Relaxed structures from a DFT study of these cases:
- Ge2H6 adsorbed on bare Si0.5Ge0.5(100), with buckled dimers (p(2×2))
- the reaction Ge2H6 → GeH2(GeH3)* + H* on bare Si0.5Ge0.5(100), with buckled dimers (p(2×2))
- the reaction Ge2H6 → GeH2* + H* + GeH3* (in which further bonds part too) on bare Si0.5Ge0.5(100), with buckled dimers (p(2×2))
- the reaction Ge2H6 → GeH3* + GeH3* on bare Si0.5Ge0.5(100), with buckled dimers (p(2×2))

They can include metastable forms and reference structures, such as a clean host or a free molecule. Learned potentials proposed many of the starting structures, and made any amorphous part.

A slab (Ge30H22Si28), relaxed in r2SCAN+rVV10 with the first 32 atoms held:
80
Lattice="11.0667 0 0 0 11.0667 0 0 0 30" pbc="T T F"
H 3.598 0.842 6.015
H 9.121 0.841 6.006
H 4.704 1.916 6.021
H 10.257 1.954 6.036
H 0.807 3.582 6.037
H 6.372 3.599 6.017
H 1.93 4.685 6.029
H 7.483 4.721 6.046
H 9.133 6.326 6.044
H 3.584 6.371 6
H 4.724 7.488 6.036
H 10.237 7.505 6.044
H 0.831 9.102 6.049
H 6.342 9.119 6.042
H 1.928 10.234 6.017
H 7.467 10.225 6.018
Ge 2.767 0 6.959
Ge 8.3 0 6.959
Si 0 2.767 6.959
Ge 5.533 2.767 6.959
Ge 2.767 5.533 6.959
Si 8.3 5.533 6.959
Si 0 8.3 6.959
Si 5.533 8.3 6.959
Si 1.383 1.383 8.343
Ge 6.917 1.383 8.343
Si 4.15 4.15 8.343
Ge 9.683 4.15 8.343
Si 1.383 6.917 8.343
Si 6.917 6.917 8.343
Ge 4.15 9.683 8.343
Ge 9.683 9.683 8.343
Si 2.711 2.825 9.674
Si 0.042 5.518 9.698
Ge 5.543 5.519 9.722
Ge 2.772 8.257 9.739
Si 8.244 8.324 9.687
Si 5.541 11.062 9.719
Ge 0.007 0.032 9.764
Ge 8.349 2.719 9.789
Ge 4.089 1.396 10.986
Ge 9.641 6.9 10.966
Si 1.411 9.672 11.047
Si 1.352 4.145 11.138
Si 6.946 4.138 11.056
Si 9.735 1.383 11.241
Ge 4.186 6.906 11.228
Ge 6.896 9.693 11.177
Ge 5.53 2.774 12.402
Si 8.265 5.544 12.354
Ge 11.035 8.309 12.364
Si 2.752 11.052 12.361
Si 0.043 2.767 12.584
Ge 2.718 5.506 12.617
Si 5.538 8.322 12.637
Ge 8.355 11.056 12.659
Si 1.504 1.338 13.839
Ge 9.604 4.207 13.866
Si 7.037 6.924 13.857
Si 9.699 9.511 13.94
Si 4.046 9.735 13.854
Ge 6.977 1.528 14.027
Ge 4.074 4.015 14.029
Ge 1.443 7.102 14
Si 4.851 0.7 14.632
Si 6.184 4.893 14.636
Si 10.387 6.314 14.644
Si 0.622 10.44 14.787
Ge 3.135 2.205 15.498
Ge 7.869 3.353 15.513
Ge 8.69 7.858 15.469
Ge 2.422 8.852 15.528
H 9.018 0.596 16.203
H 0.331 10.958 16.435
H 0.209 3.65 16.538
Ge 10.175 0.656 17.187
Ge 10.997 2.837 17.792
H 9.937 10.768 18.354
H 1.197 2.647 18.611
H 9.914 3.498 18.635

A slab (Ge30H22Si28), relaxed in r2SCAN+rVV10 with the first 32 atoms held:
80
Lattice="11.0667 0 0 0 11.0667 0 0 0 30" pbc="T T F"
H 3.598 0.842 6.015
H 9.121 0.841 6.006
H 4.704 1.916 6.021
H 10.257 1.954 6.036
H 0.807 3.582 6.037
H 6.372 3.599 6.017
H 1.93 4.685 6.029
H 7.483 4.721 6.046
H 9.133 6.326 6.044
H 3.584 6.371 6
H 4.724 7.488 6.036
H 10.237 7.505 6.044
H 0.831 9.102 6.049
H 6.342 9.119 6.042
H 1.928 10.234 6.017
H 7.467 10.225 6.018
Ge 2.767 0 6.959
Ge 8.3 0 6.959
Si 0 2.767 6.959
Ge 5.533 2.767 6.959
Ge 2.767 5.533 6.959
Si 8.3 5.533 6.959
Si 0 8.3 6.959
Si 5.533 8.3 6.959
Si 1.383 1.383 8.343
Ge 6.917 1.383 8.343
Si 4.15 4.15 8.343
Ge 9.683 4.15 8.343
Si 1.383 6.917 8.343
Si 6.917 6.917 8.343
Ge 4.15 9.683 8.343
Ge 9.683 9.683 8.343
Si 2.711 2.826 9.67
Si 0.044 5.522 9.701
Ge 5.545 5.523 9.721
Ge 2.772 8.256 9.741
Si 8.241 8.324 9.687
Si 5.54 11.062 9.718
Ge 0.004 0.031 9.762
Ge 8.347 2.719 9.79
Ge 4.104 1.416 10.98
Ge 9.649 6.917 10.971
Si 1.424 9.69 11.045
Si 1.349 4.138 11.136
Si 6.957 4.154 11.055
Si 9.726 1.371 11.241
Ge 4.184 6.9 11.23
Ge 6.887 9.682 11.177
Si 2.776 11.059 12.35
Ge 5.563 2.776 12.391
Si 8.288 5.55 12.358
Ge 0.003 8.316 12.377
Si 0.042 2.749 12.573
Ge 2.741 5.472 12.615
Si 5.535 8.308 12.649
Ge 8.34 11.043 12.66
Si 1.493 1.325 13.841
Si 4.026 9.731 13.837
Ge 9.595 4.159 13.871
Si 7.023 6.883 13.86
Ge 6.93 1.51 13.991
Ge 4.072 3.962 14.03
Ge 1.444 7.049 13.997
Si 9.656 9.496 13.971
Si 6.185 4.834 14.627
Si 0.659 10.348 14.595
Si 10.397 6.248 14.651
Si 4.875 0.607 14.828
Ge 7.864 3.288 15.515
Ge 8.698 7.788 15.46
Ge 2.387 8.85 15.467
Ge 3.09 2.207 15.551
H 5.921 8.843 16.259
H 8.95 0.12 16.457
H 5.223 0.161 16.483
Ge 6.012 10.012 17.225
Ge 8.192 10.89 17.741
H 5.102 9.794 18.432
H 7.985 1.098 18.547
H 8.926 9.848 18.573

A slab (Ge30H22Si28), relaxed in r2SCAN+rVV10 with the first 32 atoms held:
80
Lattice="11.0667 0 0 0 11.0667 0 0 0 30" pbc="T T F"
H 3.598 0.842 6.015
H 9.121 0.841 6.006
H 4.704 1.916 6.021
H 10.257 1.954 6.036
H 0.807 3.582 6.037
H 6.372 3.599 6.017
H 1.93 4.685 6.029
H 7.483 4.721 6.046
H 9.133 6.326 6.044
H 3.584 6.371 6
H 4.724 7.488 6.036
H 10.237 7.505 6.044
H 0.831 9.102 6.049
H 6.342 9.119 6.042
H 1.928 10.234 6.017
H 7.467 10.225 6.018
Ge 2.767 0 6.959
Ge 8.3 0 6.959
Si 0 2.767 6.959
Ge 5.533 2.767 6.959
Ge 2.767 5.533 6.959
Si 8.3 5.533 6.959
Si 0 8.3 6.959
Si 5.533 8.3 6.959
Si 1.383 1.383 8.343
Ge 6.917 1.383 8.343
Si 4.15 4.15 8.343
Ge 9.683 4.15 8.343
Si 1.383 6.917 8.343
Si 6.917 6.917 8.343
Ge 4.15 9.683 8.343
Ge 9.683 9.683 8.343
Si 2.71 2.825 9.671
Si 0.044 5.524 9.701
Ge 5.544 5.524 9.719
Ge 2.77 8.256 9.743
Si 8.242 8.323 9.688
Si 5.539 11.063 9.719
Ge 0.006 0.03 9.765
Ge 8.348 2.716 9.788
Ge 4.109 1.421 10.983
Si 6.964 4.16 11.047
Ge 9.657 6.926 10.974
Si 1.347 4.137 11.136
Si 1.43 9.695 11.051
Si 9.724 1.369 11.242
Ge 4.179 6.896 11.229
Ge 6.884 9.679 11.177
Ge 5.567 2.792 12.388
Si 8.299 5.548 12.352
Ge 0.006 8.327 12.39
Si 2.788 11.062 12.358
Si 0.04 2.748 12.574
Ge 2.735 5.471 12.619
Si 5.535 8.298 12.646
Ge 8.332 11.042 12.659
Si 1.488 1.319 13.839
Si 7.022 6.865 13.846
Si 4.03 9.716 13.848
Ge 9.588 4.149 13.877
Ge 6.92 1.514 13.981
Ge 4.063 3.957 14.037
Ge 1.43 7.042 14.004
Si 9.637 9.499 13.986
Si 6.182 4.817 14.629
Si 0.641 10.348 14.596
Si 10.381 6.239 14.658
Si 4.873 0.602 14.821
Ge 7.862 3.27 15.526
Ge 8.676 7.779 15.46
Ge 2.37 8.851 15.467
Ge 3.085 2.193 15.553
H 5.323 7.421 16.416
H 5.146 0.038 16.466
H 7.571 10.58 16.551
Ge 6.294 10.387 17.353
Ge 5.568 8.125 17.742
H 6.673 7.426 18.524
H 6.292 0.22 18.587
H 4.29 8.182 18.566

A slab (Ge30H22Si28), relaxed in r2SCAN+rVV10 with the first 32 atoms held:
80
Lattice="11.0667 0 0 0 11.0667 0 0 0 30" pbc="T T F"
H 3.598 0.842 6.015
H 9.121 0.841 6.006
H 4.704 1.916 6.021
H 10.257 1.954 6.036
H 0.807 3.582 6.037
H 6.372 3.599 6.017
H 1.93 4.685 6.029
H 7.483 4.721 6.046
H 9.133 6.326 6.044
H 3.584 6.371 6
H 4.724 7.488 6.036
H 10.237 7.505 6.044
H 0.831 9.102 6.049
H 6.342 9.119 6.042
H 1.928 10.234 6.017
H 7.467 10.225 6.018
Ge 2.767 0 6.959
Ge 8.3 0 6.959
Si 0 2.767 6.959
Ge 5.533 2.767 6.959
Ge 2.767 5.533 6.959
Si 8.3 5.533 6.959
Si 0 8.3 6.959
Si 5.533 8.3 6.959
Si 1.383 1.383 8.343
Ge 6.917 1.383 8.343
Si 4.15 4.15 8.343
Ge 9.683 4.15 8.343
Si 1.383 6.917 8.343
Si 6.917 6.917 8.343
Ge 4.15 9.683 8.343
Ge 9.683 9.683 8.343
Si 2.71 2.826 9.673
Si 0.042 5.525 9.702
Ge 5.543 5.517 9.724
Ge 2.77 8.255 9.741
Si 8.242 8.323 9.685
Si 5.541 11.061 9.717
Ge 0.007 0.037 9.76
Ge 8.348 2.717 9.789
Ge 4.108 1.415 10.983
Ge 9.654 6.929 10.974
Si 1.425 9.697 11.041
Si 1.347 4.138 11.137
Si 6.966 4.154 11.058
Si 9.729 1.374 11.241
Ge 4.176 6.892 11.23
Ge 6.885 9.678 11.174
Ge 5.555 2.782 12.404
Si 8.299 5.549 12.355
Ge 0.011 8.335 12.372
Si 2.785 11.057 12.356
Si 0.038 2.756 12.581
Ge 2.716 5.484 12.627
Si 5.541 8.29 12.64
Ge 8.35 11.032 12.65
Si 1.486 1.313 13.832
Ge 9.587 4.179 13.863
Si 7.028 6.874 13.857
Si 4.037 9.691 13.855
Ge 6.968 1.492 14.018
Ge 4.062 3.98 14.041
Ge 1.383 7.069 13.964
Si 9.641 9.482 13.983
Si 4.85 0.648 14.639
Si 6.184 4.832 14.63
Si 0.642 10.337 14.594
Si 10.404 6.206 14.835
Ge 3.132 2.154 15.498
Ge 7.878 3.297 15.512
Ge 8.635 7.823 15.516
Ge 2.361 8.829 15.475
H 10.839 1.917 16.436
H 2.033 5.037 16.47
H 10.699 5.653 16.494
Ge 0.786 4.888 17.327
Ge 0.02 2.644 17.749
H 1.118 1.95 18.546
H 9.81 2.728 18.572
H 0.88 5.777 18.564

A slab (Ge30H22Si28), relaxed in r2SCAN+rVV10 with the first 32 atoms held:
80
Lattice="11.0667 0 0 0 11.0667 0 0 0 30" pbc="T T F"
H 3.598 0.842 6.015
H 9.121 0.841 6.006
H 4.704 1.916 6.021
H 10.257 1.954 6.036
H 0.807 3.582 6.037
H 6.372 3.599 6.017
H 1.93 4.685 6.029
H 7.483 4.721 6.046
H 9.133 6.326 6.044
H 3.584 6.371 6
H 4.724 7.488 6.036
H 10.237 7.505 6.044
H 0.831 9.102 6.049
H 6.342 9.119 6.042
H 1.928 10.234 6.017
H 7.467 10.225 6.018
Ge 2.767 0 6.959
Ge 8.3 0 6.959
Si 0 2.767 6.959
Ge 5.533 2.767 6.959
Ge 2.767 5.533 6.959
Si 8.3 5.533 6.959
Si 0 8.3 6.959
Si 5.533 8.3 6.959
Si 1.383 1.383 8.343
Ge 6.917 1.383 8.343
Si 4.15 4.15 8.343
Ge 9.683 4.15 8.343
Si 1.383 6.917 8.343
Si 6.917 6.917 8.343
Ge 4.15 9.683 8.343
Ge 9.683 9.683 8.343
Si 2.709 2.827 9.672
Si 0.041 5.52 9.7
Ge 5.543 5.521 9.721
Ge 2.771 8.255 9.74
Si 8.244 8.323 9.689
Si 5.542 11.061 9.716
Ge 0.007 0.031 9.765
Ge 8.349 2.718 9.789
Ge 4.092 1.398 10.978
Ge 9.643 6.905 10.975
Si 1.411 9.671 11.048
Si 1.35 4.144 11.138
Si 6.949 4.141 11.054
Si 9.734 1.382 11.242
Ge 4.187 6.906 11.228
Ge 6.895 9.691 11.177
Si 2.76 11.051 12.35
Ge 5.526 2.781 12.393
Si 8.269 5.54 12.358
Ge 11.033 8.319 12.38
Si 0.044 2.762 12.585
Ge 2.718 5.507 12.617
Si 5.539 8.32 12.64
Ge 8.349 11.057 12.659
Si 1.511 1.327 13.825
Ge 9.609 4.199 13.875
Si 7.034 6.914 13.859
Si 4.047 9.737 13.853
Ge 6.968 1.535 14.012
Ge 4.068 4.01 14.029
Ge 1.448 7.101 14.006
Si 9.686 9.521 13.96
Si 4.843 0.709 14.631
Si 6.179 4.882 14.639
Si 10.394 6.307 14.645
Si 0.619 10.444 14.789
Ge 3.12 2.207 15.502
Ge 7.866 3.341 15.515
Ge 8.691 7.841 15.468
Ge 2.422 8.856 15.528
H 10.634 2.206 16.252
H 0.242 10.88 16.447
H 7.605 10.947 16.538
Ge 10.566 1.036 17.219
Ge 8.39 0.19 17.802
H 0.447 1.242 18.397
H 7.684 1.259 18.626
H 8.596 9.997 18.63

A slab (Ge28H16Si28), relaxed in r2SCAN+rVV10 with the first 32 atoms held:
72
Lattice="11.0667 0 0 0 11.0667 0 0 0 30" pbc="T T F"
H 3.598 0.842 6.015
H 9.121 0.841 6.006
H 4.704 1.916 6.021
H 10.257 1.954 6.036
H 0.807 3.582 6.037
H 6.372 3.599 6.017
H 1.93 4.685 6.029
H 7.483 4.721 6.046
H 9.133 6.326 6.044
H 3.584 6.371 6
H 4.724 7.488 6.036
H 10.237 7.505 6.044
H 0.831 9.102 6.049
H 6.342 9.119 6.042
H 1.928 10.234 6.017
H 7.467 10.225 6.018
Ge 2.767 0 6.959
Ge 8.3 0 6.959
Si 0 2.767 6.959
Ge 5.533 2.767 6.959
Ge 2.767 5.533 6.959
Si 8.3 5.533 6.959
Si 0 8.3 6.959
Si 5.533 8.3 6.959
Si 1.383 1.383 8.343
Ge 6.917 1.383 8.343
Si 4.15 4.15 8.343
Ge 9.683 4.15 8.343
Si 1.383 6.917 8.343
Si 6.917 6.917 8.343
Ge 4.15 9.683 8.343
Ge 9.683 9.683 8.343
Si 2.71 2.83 9.671
Si 0.041 5.524 9.702
Ge 5.546 5.515 9.724
Ge 2.772 8.253 9.741
Si 8.241 8.327 9.685
Si 5.538 11.061 9.718
Ge 0.008 0.029 9.765
Ge 8.35 2.716 9.788
Ge 4.084 1.398 10.978
Ge 9.631 6.907 10.97
Si 1.354 4.149 11.138
Si 6.946 4.128 11.059
Si 1.41 9.667 11.05
Si 9.737 1.382 11.239
Ge 4.189 6.904 11.228
Ge 6.893 9.69 11.176
Ge 5.528 2.759 12.404
Si 8.268 5.535 12.354
Ge 11.043 8.305 12.389
Si 2.755 11.046 12.357
Si 0.046 2.77 12.576
Ge 2.736 5.496 12.623
Si 5.545 8.312 12.641
Ge 8.352 11.055 12.653
Si 1.491 1.34 13.843
Si 4.071 9.754 13.842
Ge 9.626 4.218 13.863
Si 7.029 6.894 13.86
Ge 7.004 1.534 14.035
Ge 4.08 3.996 14.038
Ge 1.468 7.09 14.019
Si 9.654 9.516 13.984
Si 4.873 0.722 14.638
Si 6.202 4.853 14.643
Si 0.657 10.371 14.608
Si 10.405 6.322 14.654
Ge 3.127 2.2 15.526
Ge 7.917 3.336 15.538
Ge 8.671 7.83 15.491
Ge 2.411 8.896 15.492

A slab (Ge30H22Si28), relaxed in r2SCAN+rVV10 with the first 32 atoms held:
80
Lattice="11.0667 0 0 0 11.0667 0 0 0 30" pbc="T T F"
H 3.598 0.842 6.015
H 9.121 0.841 6.006
H 4.704 1.916 6.021
H 10.257 1.954 6.036
H 0.807 3.582 6.037
H 6.372 3.599 6.017
H 1.93 4.685 6.029
H 7.483 4.721 6.046
H 9.133 6.326 6.044
H 3.584 6.371 6
H 4.724 7.488 6.036
H 10.237 7.505 6.044
H 0.831 9.102 6.049
H 6.342 9.119 6.042
H 1.928 10.234 6.017
H 7.467 10.225 6.018
Ge 2.767 0 6.959
Ge 8.3 0 6.959
Si 0 2.767 6.959
Ge 5.533 2.767 6.959
Ge 2.767 5.533 6.959
Si 8.3 5.533 6.959
Si 0 8.3 6.959
Si 5.533 8.3 6.959
Si 1.383 1.383 8.343
Ge 6.917 1.383 8.343
Si 4.15 4.15 8.343
Ge 9.683 4.15 8.343
Si 1.383 6.917 8.343
Si 6.917 6.917 8.343
Ge 4.15 9.683 8.343
Ge 9.683 9.683 8.343
Si 2.714 2.821 9.673
Si 0.044 5.524 9.704
Ge 5.536 5.527 9.721
Ge 2.772 8.256 9.745
Si 8.244 8.321 9.686
Si 5.541 11.052 9.713
Ge 0.01 0.029 9.768
Ge 8.345 2.726 9.784
Ge 4.093 1.382 10.976
Si 6.939 4.143 11.047
Ge 9.641 6.91 10.978
Si 1.365 4.153 11.138
Si 1.416 9.674 11.06
Si 9.732 1.39 11.232
Ge 4.181 6.908 11.243
Ge 6.886 9.676 11.174
Si 8.236 5.572 12.341
Ge 5.496 2.788 12.357
Ge 11.044 8.317 12.395
Si 2.759 11.053 12.375
Si 0.051 2.767 12.568
Ge 2.741 5.483 12.643
Ge 8.351 11.049 12.63
Si 5.548 8.309 12.665
Ge 9.644 4.261 13.813
Si 1.507 1.368 13.859
Ge 6.892 1.47 13.944
Si 7.032 6.883 13.878
Si 4.038 9.718 13.874
Ge 4.169 4.004 13.991
Ge 1.443 7.074 14.022
Si 9.664 9.542 13.985
Si 0.661 10.398 14.617
Si 4.776 0.703 14.666
Si 10.368 6.359 14.682
Si 6.006 5.122 15.089
Ge 7.763 3.413 15.168
Ge 3.127 2.275 15.516
Ge 8.647 7.88 15.48
Ge 2.371 8.874 15.502
H 9.704 1.761 17.166
Ge 5.463 5.693 17.33
H 4.344 6.734 17.334
Ge 8.551 2.746 17.353
H 7.437 2.067 18.144
H 9.056 3.962 18.124
H 4.975 4.451 18.073
H 6.667 6.263 18.074

A slab (Ge30H22Si28), relaxed in r2SCAN+rVV10 with the first 32 atoms held:
80
Lattice="11.0667 0 0 0 11.0667 0 0 0 30" pbc="T T F"
H 3.598 0.842 6.015
H 9.121 0.841 6.006
H 4.704 1.916 6.021
H 10.257 1.954 6.036
H 0.807 3.582 6.037
H 6.372 3.599 6.017
H 1.93 4.685 6.029
H 7.483 4.721 6.046
H 9.133 6.326 6.044
H 3.584 6.371 6
H 4.724 7.488 6.036
H 10.237 7.505 6.044
H 0.831 9.102 6.049
H 6.342 9.119 6.042
H 1.928 10.234 6.017
H 7.467 10.225 6.018
Ge 2.767 0 6.959
Ge 8.3 0 6.959
Si 0 2.767 6.959
Ge 5.533 2.767 6.959
Ge 2.767 5.533 6.959
Si 8.3 5.533 6.959
Si 0 8.3 6.959
Si 5.533 8.3 6.959
Si 1.383 1.383 8.343
Ge 6.917 1.383 8.343
Si 4.15 4.15 8.343
Ge 9.683 4.15 8.343
Si 1.383 6.917 8.343
Si 6.917 6.917 8.343
Ge 4.15 9.683 8.343
Ge 9.683 9.683 8.343
Si 2.715 2.82 9.673
Si 0.045 5.524 9.703
Ge 5.536 5.528 9.721
Ge 2.773 8.257 9.745
Si 8.244 8.321 9.686
Si 5.54 11.053 9.713
Ge 0.01 0.03 9.768
Ge 8.345 2.726 9.784
Ge 4.096 1.384 10.977
Si 6.941 4.145 11.045
Ge 9.644 6.912 10.976
Si 1.364 4.152 11.137
Si 1.419 9.677 11.059
Si 9.73 1.389 11.232
Ge 4.181 6.907 11.243
Ge 6.885 9.676 11.174
Si 8.24 5.573 12.339
Ge 5.498 2.792 12.356
Ge 11.046 8.321 12.393
Si 2.763 11.054 12.375
Si 0.051 2.766 12.567
Ge 2.739 5.482 12.642
Ge 8.35 11.049 12.63
Si 5.548 8.307 12.664
Ge 9.641 4.254 13.814
Si 1.506 1.366 13.858
Ge 6.885 1.467 13.942
Si 7.033 6.882 13.874
Si 4.035 9.711 13.877
Ge 4.168 4.006 13.991
Ge 1.436 7.071 14.017
Si 9.662 9.541 13.984
Si 0.661 10.396 14.615
Si 4.77 0.697 14.664
Si 10.362 6.353 14.682
Si 6.007 5.124 15.087
Ge 7.758 3.409 15.167
Ge 3.126 2.274 15.514
Ge 8.646 7.877 15.477
Ge 2.367 8.868 15.502
H 9.534 1.619 17.209
Ge 5.497 5.734 17.326
H 4.62 6.985 17.329
Ge 8.543 2.772 17.362
H 9.254 3.953 18.018
H 4.737 4.603 18.015
H 6.765 6.023 18.125
H 7.383 2.321 18.243
